Relaxed structures from a DFT study of the aqueous equilibrium [Ru(H2O)6]³⁺ + CO3²⁻ ⇌ [Ru(HCO3)(OH)(H2O)4]⁺ + H2O; ligand, in any protonation state: carbonate

They can include metastable forms and fragments. Learned potentials proposed many of the starting structures.

A dissolved species (1 C, 10 H, 8 O and 1 Ru atoms, charge +1, doublet), relaxed in B3LYP-D4 in a continuum of water:
20
pbc="F F F"
Ru -0.147 0.073 0.439
O 0.14 -1.789 -2.248
C 0.976 -0.88 -2.135
O 1.073 -0.029 -1.173
O 1.889 -0.746 -3.108
O -1.3 -1.595 -0.1
O 0.955 1.796 0.97
O 0.96 -1.086 1.496
O -1.438 1.285 -0.749
O -1.455 0.408 2.033
H 2.488 -0.005 -2.905
H -1.172 -2.336 0.516
H -0.877 -1.873 -0.966
H 1.347 1.755 1.861
H 1.702 1.96 0.367
H 1.709 -0.602 1.885
H -2.361 0.987 -0.824
H -1.472 2.231 -0.525
H -1.951 -0.37 2.341
H -1.066 0.817 2.826

A dissolved species (1 C, 10 H, 8 O and 1 Ru atoms, charge +1, doublet), relaxed in B3LYP-D4 in a continuum of water:
20
pbc="F F F"
Ru 0.268 0.238 0.301
O -0.879 -1.227 -0.495
C -0.961 -1.518 -1.747
O -0.367 -0.965 -2.683
O -1.786 -2.534 -2.042
O 1.086 0.847 -1.533
O 1.78 -0.919 0.543
O -1.367 1.563 -0.047
O -0.599 -0.31 2.15
O 1.25 1.838 1.221
H -2.187 -2.887 -1.228
H 0.648 0.216 -2.179
H 2.041 0.667 -1.581
H 1.687 -1.459 1.347
H -1.867 1.85 0.736
H -1.171 2.367 -0.558
H -1.186 -1.082 2.069
H 0.048 -0.55 2.837
H 2.029 2.175 0.745
H 1.533 1.691 2.14

A dissolved species (1 C, 10 H, 8 O and 1 Ru atoms, charge +1, doublet), relaxed in B3LYP-D4 in a continuum of water:
20
pbc="F F F"
Ru 0.201 0.189 0.36
O -0.93 -1.277 -0.47
C -0.959 -1.603 -1.715
O -0.319 -1.083 -2.641
O -1.782 -2.618 -2.019
O 1.031 0.775 -1.469
O 1.645 -1.012 0.761
O -1.419 1.524 -0.021
O -0.698 -0.366 2.196
O 1.177 1.784 1.292
H -2.221 -2.945 -1.214
H 0.639 0.113 -2.116
H 1.997 0.671 -1.508
H 2.218 -1.153 -0.012
H -1.759 2.032 0.735
H -1.284 2.162 -0.742
H -0.338 -1.2 2.546
H -0.575 0.284 2.909
H 2.019 2.052 0.885
H 1.356 1.669 2.242

A dissolved species (1 C, 10 H, 8 O and 1 Ru atoms, charge +1, doublet), relaxed in B3LYP-D4 in a continuum of water:
20
pbc="F F F"
Ru 0.316 0.185 0.307
O -0.848 -1.266 -0.493
C -0.943 -1.548 -1.746
O -0.352 -0.994 -2.684
O -1.78 -2.554 -2.041
O 1.128 0.789 -1.53
O 1.815 -0.99 0.539
O -1.307 1.528 -0.029
O -0.466 -0.425 2.176
O 1.313 1.769 1.237
H -2.177 -2.908 -1.225
H 0.677 0.169 -2.176
H 2.08 0.597 -1.585
H 1.751 -1.46 1.388
H -1.75 1.887 0.758
H -1.126 2.286 -0.612
H -0.841 0.299 2.707
H -1.18 -1.08 2.092
H 2.095 2.104 0.763
H 1.595 1.611 2.154

A dissolved species (1 C, 10 H, 8 O and 1 Ru atoms, charge +1, doublet), relaxed in B3LYP-D4 in a continuum of water:
20
pbc="F F F"
Ru 0.205 0.129 0.004
O -1.552 0.404 -0.797
C -2.571 -0.481 -0.894
O -3.591 -0.085 -1.494
O -2.438 -1.643 -0.375
O 2.135 -0.04 0.804
O 0.62 2.106 -0.632
O -0.492 0.799 1.811
O 0.93 -0.556 -1.788
O -0.199 -1.804 0.64
H 2.267 -0.715 1.493
H 2.569 0.773 1.116
H 0.821 2.727 0.089
H -0.143 2.492 -1.1
H -0.493 0.152 2.54
H -0.106 1.624 2.155
H 1.639 -0.029 -2.197
H 1.206 -1.489 -1.822
H -1.169 -1.895 0.241
H 0.361 -2.47 0.206

A dissolved species (1 C, 10 H, 8 O and 1 Ru atoms, charge +1, doublet), relaxed in B3LYP-D4 in a continuum of water:
20
pbc="F F F"
Ru 0.178 0.157 0.057
O -1.572 0.364 -0.782
C -2.575 -0.541 -0.851
O -3.6 -0.185 -1.468
O -2.424 -1.682 -0.291
O 2.081 0.076 0.93
O 0.569 2.118 -0.64
O -0.563 0.869 1.831
O 0.945 -0.569 -1.7
O -0.2 -1.762 0.749
H 2.784 0.626 0.542
H 2.463 -0.806 1.086
H 0.761 2.763 0.064
H -0.193 2.484 -1.124
H -0.573 0.239 2.574
H -0.18 1.701 2.161
H 1.649 -0.04 -2.117
H 1.24 -1.497 -1.702
H -1.167 -1.883 0.338
H 0.377 -2.431 0.344

A dissolved species (1 C, 10 H, 8 O and 1 Ru atoms, charge +1, doublet), relaxed in B3LYP-D4 in a continuum of water:
20
pbc="F F F"
Ru -0.039 0.239 0.11
O -0.805 -0.442 -1.549
C -1.085 -1.727 -1.873
O -1.482 -1.928 -3.039
O -0.938 -2.637 -0.987
O -0.193 -1.573 1.107
O 1.846 -0.237 -0.54
O 0.005 2.112 -0.878
O 0.775 1.103 1.837
O -1.913 0.714 0.798
H 0.663 -1.911 1.421
H -0.494 -2.171 0.295
H 2.308 -0.948 -0.059
H 2.475 0.5 -0.642
H 0.878 2.542 -0.895
H -0.261 2.027 -1.811
H 1.318 0.531 2.407
H 1.251 1.947 1.745
H -2.079 1.655 0.987
H -2.23 0.203 1.565

A dissolved species (1 C, 10 H, 8 O and 1 Ru atoms, charge +1, doublet), relaxed in B3LYP-D4 in a continuum of water:
20
pbc="F F F"
Ru -0.137 0.182 -0.038
O 1.54 0.418 0.945
C 2.397 -0.545 1.339
O 3.272 -0.221 2.167
O 2.279 -1.722 0.837
O 0.463 -1.642 -0.78
O 0.723 1.117 -1.665
O -1.971 0.044 -1.044
O -0.994 -0.761 1.581
O -0.709 2.075 0.716
H -0.196 -2.34 -0.626
H 1.291 -1.817 -0.106
H 1.024 0.526 -2.378
H 0.194 1.82 -2.083
H -2.223 0.783 -1.626
H -2.138 -0.776 -1.539
H -1.905 -0.496 1.799
H -0.982 -1.735 1.559
H -1.662 2.262 0.659
H -0.266 2.825 0.282

A dissolved species (1 C, 8 H, 7 O and 1 Ru atoms, charge +1, doublet), relaxed in B3LYP-D4 in a continuum of water:
17
pbc="F F F"
Ru 0.128 -0.012 -0.017
O 1.435 -0.464 -1.491
C 1.132 0.623 -2.186
O 0.206 1.312 -1.527
O 1.625 0.946 -3.263
O -1.291 0.795 1.35
O 0.33 -1.571 1.42
O 1.599 1.009 0.973
O -1.321 -1.079 -0.989
H 2.084 1.698 0.483
H -2.183 -1.161 -0.543
H -1.935 1.399 0.941
H 0.556 -2.439 1.042
H -1.493 -0.869 -1.925
H -0.42 -1.729 2.02
H -1.814 0.161 1.872
H 1.362 1.381 1.841

A dissolved species (1 C, 8 H, 7 O and 1 Ru atoms, charge +1, doublet), relaxed in B3LYP-D4 in a continuum of water:
17
pbc="F F F"
Ru -0.186 -0.049 -0.016
O 1.534 -0.521 -1.115
C 2.088 -0.963 -0.057
O 1.419 -0.902 1.023
O 3.302 -1.461 -0.04
O 0.618 1.88 0.358
O -1.664 0.347 1.431
O -0.856 -1.812 -0.37
O -1.499 0.854 -1.388
H 0.045 2.509 0.828
H -2.587 0.359 1.122
H -1.497 0.43 -2.264
H -1.828 -1.811 -0.405
H -2.436 0.925 -1.132
H 3.698 -1.442 -0.932
H 1.494 1.931 0.778
H -1.647 -0.274 2.18

A dissolved species (1 C, 8 H, 7 O and 1 Ru atoms, charge +1, doublet), relaxed in B3LYP-D4 in a continuum of water:
17
pbc="F F F"
Ru -0.107 0.018 -0.073
O 0.299 -1.39 -1.454
C -0.976 -1.735 -1.582
O -1.71 -0.988 -0.768
O -1.407 -2.606 -2.333
O 1.775 0.895 0.4
O 0.096 -1.355 1.426
O -0.899 1.435 1.307
O -0.341 1.413 -1.552
H 1.879 1.271 1.291
H 2.535 0.301 0.271
H 0.771 -1.17 2.103
H 0.176 -2.295 1.179
H -1.688 1.125 1.784
H -0.298 1.786 1.986
H 0.239 2.194 -1.509
H -0.345 1.101 -2.475

A dissolved species (1 C, 10 H, 8 O and 1 Ru atoms, charge +1, doublet), relaxed in B3LYP-D4 in a continuum of water:
20
pbc="F F F"
Ru -0.206 -0.416 0.022
O 1.379 3.402 0.577
C 0.61 2.436 0.053
O 0.771 1.269 0.574
O -0.166 2.745 -0.863
O 0.991 -1.394 1.464
O 1.337 -0.706 -1.423
O -1.644 -0.13 1.26
O -1.357 0.521 -1.462
O -0.996 -2.252 -0.591
H -1.862 -2.209 -1.034
H 1.516 -0.771 1.998
H -2.304 0.518 -1.241
H 1.98 -1.41 -1.233
H -1.4 -0.424 2.154
H 1.945 3.034 1.278
H 0.486 -1.922 2.107
H 1.053 -0.834 -2.344
H -1.077 -2.933 0.1
H -1.055 1.476 -1.394

A dissolved species (1 C, 8 H, 7 O and 1 Ru atoms, charge +1, doublet), relaxed in B3LYP-D4 in a continuum of water:
17
pbc="F F F"
Ru 0.019 -0.079 -0.093
O -1.322 0.753 -1.334
C -1.752 -0.423 -1.784
O -1.075 -1.388 -1.18
O -2.633 -0.582 -2.623
O 1.005 1.564 0.842
O 1.346 -1.278 1.06
O -1.373 -0.175 1.4
O 1.434 -0.048 -1.57
H -1.198 0.343 2.205
H 0.472 2.376 0.886
H 0.989 -2.15 1.301
H 1.14 0.103 -2.486
H -2.31 -0.049 1.166
H 2.218 0.51 -1.417
H 1.341 1.419 1.744
H 1.698 -0.897 1.883

A dissolved species (1 C, 10 H, 8 O and 1 Ru atoms, charge +1, doublet), relaxed in B3LYP-D4 in a continuum of water:
20
pbc="F F F"
Ru 0.464 0.189 0.013
O -0.653 -1.376 -0.631
C -1.933 -1.402 -0.733
O -2.727 -0.486 -0.461
O -2.384 -2.582 -1.188
O 1.706 1.654 0.829
O 2.134 -1.063 -0.352
O 0.292 -0.618 1.981
O -1.197 1.395 0.424
O 0.68 0.897 -1.759
H -0.066 1.467 -2.009
H 2.379 -1.08 -1.295
H -0.217 -0.085 2.615
H -1.212 2.22 -0.091
H 2.617 1.67 0.486
H -3.355 -2.555 -1.244
H 2.942 -0.79 0.117
H 1.121 -0.859 2.428
H 1.374 2.567 0.77
H -1.966 0.836 0.101

A dissolved species with 12 outer waters (1 C, 34 H, 20 O and 1 Ru atoms, charge +1, doublet), relaxed in B3LYP-D4 in a continuum of water:
56
pbc="F F F"
Ru 0.28 0.569 -0.386
O -0.965 -0.558 -1.516
C -0.961 -0.69 -2.793
O -0.267 -0.04 -3.6
O -1.799 -1.619 -3.26
O 1.396 1.272 -2.036
O 1.51 -0.962 -0.17
O -0.974 2.176 -0.674
O -0.887 -0.182 1.2
O 1.436 1.768 0.868
H -2.239 -2.084 -2.483
H 0.861 0.911 -2.803
H 2.267 0.784 -2.071
H 0.992 -1.772 -0.001
H -1.96 2.134 -0.521
H -0.646 3.115 -0.563
H -0.791 -1.176 1.188
H -0.535 0.15 2.07
H 2.425 1.684 0.732
H 1.237 1.57 1.817
O -3.617 2.027 -0.431
H -3.985 2.608 0.252
H -3.755 1.109 -0.094
O 3.368 -1.003 1.772
H 3.939 -1.765 1.592
H 2.664 -1.022 1.063
O -2.821 -2.771 -1.079
H -3.236 -2.043 -0.562
H -3.486 -3.499 -1.135
O 0.432 0.919 3.241
H 0.059 1.491 3.928
H 1.031 0.267 3.7
O 4.047 1.385 0.523
H 4.087 1.006 -0.377
H 4.029 0.58 1.089
O -0.635 -2.785 0.662
H -0.694 -3.493 1.321
H -1.393 -2.924 0.044
O 3.534 -0.268 -1.745
H 3.832 -0.836 -2.471
H 2.888 -0.796 -1.206
O -4.589 -4.868 -1.3
H -4.78 -5.302 -0.453
H -5.46 -4.61 -1.641
O -0.043 4.645 -0.472
H 0.193 4.862 0.443
H 0.821 4.496 -0.936
O 2.173 -0.874 4.207
H 2.641 -1.011 3.344
H 1.766 -1.729 4.415
O -3.591 -0.563 0.475
H -2.704 -0.403 0.866
H -4.172 -0.758 1.226
O 2.166 3.946 -1.893
H 2.99 3.937 -1.382
H 1.918 2.998 -1.986
